Relaxed point defects in RhNiAs2Mg2 (P-4m2)

Each is one defect in a periodic cell, named by the atoms that it adds and removes. Nearby atoms may have rearranged, and its site needn't be the most stable one. Unless it was free, the lattice is the bulk crystal's, which may come from another functional.

One Mg vacancy (As16Mg15Ni8Rh8), relaxed in r2SCAN:
47
Lattice="0 8.2181 -5.8927 8.2181 0 -5.8927 0 -8.2181 -5.8927" pbc="T T T"
Ni 6.216 -2.002 -14.721
Ni 6.96 2.055 -14.137
As 6.129 -0.068 -13.303
Rh 4.143 0.053 -11.814
Rh 4.143 4.056 -11.814
Rh 0 0.041 -11.695
Mg 6.394 -0.103 -10.4
As 4.396 2.055 -10.415
Mg 6.394 4.212 -10.4
As 4.109 -2.055 -10.285
As 0 2.055 -10.259
As 4.109 6.164 -10.285
Mg 6.073 -7.977 -10.151
Mg 6.073 -4.35 -10.151
Mg 2.145 0.241 -10.151
Mg 2.145 3.868 -10.151
As 0 -1.844 -10.086
Ni 6.207 2.055 -8.909
Ni 6.216 -2.107 -8.829
Ni 2.002 -2.002 -8.829
Ni 2.002 6.111 -8.829
Ni 1.258 2.055 -8.244
Mg 4.25 -6.164 -7.662
Mg 3.968 2.055 -7.662
As 2.035 -4.099 -7.442
As 6.129 -4.041 -7.41
Mg 4.109 -2.055 -7.431
As 2.089 -0.068 -7.41
As 6.183 -0.01 -7.442
As 6.183 4.119 -7.442
As 2.089 4.177 -7.41
Mg 4.109 6.164 -7.431
Mg 0 -1.927 -7.154
Mg 0 6.036 -7.154
Rh 0 0.725 -6.414
Rh 0 3.384 -6.414
Rh 4.075 0.053 -5.922
Rh 4.075 4.056 -5.922
Rh 0 -4.15 -5.802
Mg 1.824 -0.103 -4.507
As 3.822 2.055 -4.522
Mg 1.824 4.212 -4.507
As 0 2.055 -4.304
As 0 -2.265 -4.193
Ni 2.011 2.055 -3.016
As 2.035 -0.01 -1.55
Mg 0 2.055 -1.507
